Relaxed crystal structures

TlAl3Te5 (Cmcm), relaxed in r2SCAN+rVV10:
{"group": "Cmcm", "cell": {"a": 4.21, "b": 15.646, "c": 17.764}, "sites": [["Tl", "4c", 0, 0.4449, 0.25], ["Al", "4c", 0, 0.1651, 0.25], ["Al", "8f", 0, 0.1706, 0.0321], ["Te", "4c", 0, 0.7656, 0.25], ["Te", "8f", 0, 0.0576, 0.1361], ["Te", "8f", 0, 0.3382, 0.0619]]}

LiAlTe2 (P21/c), relaxed in r2SCAN+rVV10:
{"group": "P2_1/c", "cell": {"a": 6.989, "b": 8.87, "c": 7.291, "beta": 90.93}, "sites": [["Li", "4e", 0.5071, 0.8424, 0.2411], ["Al", "4e", 0.8821, 0.1421, 0.0864], ["Te", "4e", 0.2527, 0.1051, 0.0706], ["Te", "4e", 0.75, 0.3803, 0.9189]]}

TlAl3Te5 (P21), relaxed in r2SCAN+rVV10:
{"group": "P2_1", "cell": {"a": 8.305, "b": 6.799, "c": 10.831, "beta": 100.35}, "sites": [["Tl", "2a", 0.1361, 0.94, 0.1221], ["Al", "2a", 0.1387, 0.0443, 0.5811], ["Al", "2a", 0.4735, 0.0643, 0.8943], ["Al", "2a", 0.6493, 0.0448, 0.5698], ["Te", "2a", 0.1844, -0.078, 0.8059], ["Te", "2a", 0.3575, -0.0605, 0.4401], ["Te", "2a", 0.5301, -0.0533, 0.1263], ["Te", "2a", 0.7274, -0.0563, 0.8002], ["Te", "2a", 0.8651, -0.0604, 0.4271]]}

TlAlTe2 (P21/c), relaxed in r2SCAN+rVV10:
{"group": "P2_1/c", "cell": {"a": 7.196, "b": 11.192, "c": 6.932, "beta": 107.52}, "sites": [["Tl", "4e", 0.6682, 0.877, 0.3908], ["Al", "4e", 0.915, 0.1305, 0.8934], ["Te", "4e", 0.2759, 0.0675, 0.0798], ["Te", "4e", 0.8272, 0.3412, 1.0003]]}
